Relaxed crystal structures

VF2 (P21212), relaxed in r2SCAN+U:
{"group": "P2_12_12", "cell": {"a": 4.625, "b": 5.24, "c": 9.08}, "sites": [["V", "2a", 0, 0, 0.5756], ["V", "2b", 0, 0.5, 0.7528], ["V", "2b", 0, 0.5, 0.0911], ["F", "4c", 0.2404, 0.3344, 0.5844], ["F", "4c", 0.2442, 0.834, 0.745], ["F", "4c", 0.2383, 0.3286, 0.9196]]}

VF2 (I41/amd), relaxed in r2SCAN+U:
{"group": "I4_1/amd", "origin": 2, "cell": {"a": 6.468, "c": 8.829}, "sites": [["V", "8d", 0, 0, 0.5], ["F", "16h", 0, 0.4553, 0.2649]]}

VF2 (I41/amd), relaxed in r2SCAN:
{"group": "I4_1/amd", "origin": 2, "cell": {"a": 6.394, "c": 8.903}, "sites": [["V", "8d", 0, 0, 0.5], ["F", "16h", 0, 0.4588, 0.2674]]}

NaVF3 (R3c), relaxed in r2SCAN+U:
{"group": "R3c", "cell": {"a": 5.554, "c": 14.148}, "sites": [["Na", "6a", 0, 0, 0.288], ["V", "6a", 0, 0, 0.0042], ["F", "18b", 0.0639, 0.3476, 0.0805]]}
